Relaxed point defects in MnLi2O3 (C2/m)

Each is one defect in a periodic cell, named by the atoms that it adds and removes. Nearby atoms may have rearranged, and its site needn't be the most stable one. Unless it was free, the lattice is the bulk crystal's, which may come from another functional.

One Li vacancy (Li31Mn16O48, net moment 0.9 μB), relaxed in r2SCAN:
95
Lattice="4.9082 8.4865 -0.0032 0 16.973 0 -3.3197 0 9.4272" pbc="T T T"
Li -0.012 4.259 0.039
Mn 0.016 7.054 0.006
Li 2.456 8.482 -0.001
Mn 4.903 9.909 -0.001
Li 0.013 12.73 0.003
Mn 2.48 14.153 0.023
O 0.875 2.733 1.049
O 0.922 5.767 1.022
O 3.344 6.966 1.043
O 3.331 10.008 1.049
O 0.868 11.197 1.041
O 3.118 12.705 1.029
O 3.318 15.472 1.014
O 3.33 18.49 1.049
O 0.694 8.478 1.072
O 0.891 14.255 1.06
O 0.7 16.977 1.067
O 3.152 21.216 1.064
Li 1.55 4.31 2.32
Li 1.677 15.591 2.35
Li 4.077 16.915 2.347
Li -0.83 0.005 2.356
Li 1.574 7.099 2.36
Li 1.629 9.861 2.351
Li 4.077 11.47 2.355
Li 1.691 12.799 2.387
Li -0.831 14.096 2.36
Li 1.621 18.347 2.353
Li 4.077 19.856 2.354
O 2.549 8.489 3.641
O 0.099 12.735 3.648
O 2.561 16.965 3.635
O 0.124 4.212 3.677
O -0.086 6.993 3.695
O -0.079 10.005 3.664
O 2.372 11.222 3.66
O 2.335 14.266 3.695
O -0.099 15.458 3.673
O -0.084 18.493 3.661
O 2.375 19.685 3.665
O 2.362 22.737 3.655
Mn -1.659 1.425 4.713
Mn 0.786 5.638 4.703
Mn -1.643 7.054 4.693
Li 0.798 8.516 4.728
Mn 0.792 11.32 4.714
Li 3.259 12.748 4.671
Mn 0.782 14.158 4.732
Li 0.798 16.965 4.715
Mn 3.248 18.385 4.71
Mn 0.798 19.787 4.72
Li 3.243 21.215 4.706
Mn 3.233 24.046 4.713
O -0.78 2.719 5.773
O -0.786 5.749 5.76
O 1.656 6.974 5.755
O -0.97 8.471 5.785
O 1.671 10.009 5.766
O -0.784 11.205 5.768
O 1.48 12.732 5.792
O -0.806 14.255 5.779
O 1.675 15.459 5.771
O -0.974 16.975 5.785
O 1.68 18.473 5.773
O 1.495 21.213 5.788
Li -2.485 5.605 7.064
Li -0.032 7.117 7.064
Li 2.415 8.502 7.067
Li -0.043 9.85 7.076
Li -2.488 11.355 7.07
Li 2.415 11.372 7.069
Li -0.036 12.726 7.081
Li -2.484 14.084 7.078
Li -0.046 15.602 7.078
Li 2.417 16.964 7.064
Li -0.037 18.335 7.067
Li -0.031 21.208 7.066
O -1.551 4.243 8.346
O -1.735 6.969 8.363
O 0.899 8.486 8.353
O -1.756 9.986 8.363
O 0.708 11.206 8.364
O -1.561 12.733 8.353
O 0.721 14.239 8.378
O -1.734 15.446 8.371
O 0.886 16.962 8.359
O -1.745 18.493 8.372
O 0.71 19.69 8.369
O 0.734 22.735 8.36
Mn -0.852 5.661 9.411
Mn -0.875 11.307 9.413
Mn -3.31 15.554 9.426
Li -0.883 16.987 9.408
Mn 1.582 18.382 9.422
Mn -0.866 19.802 9.424
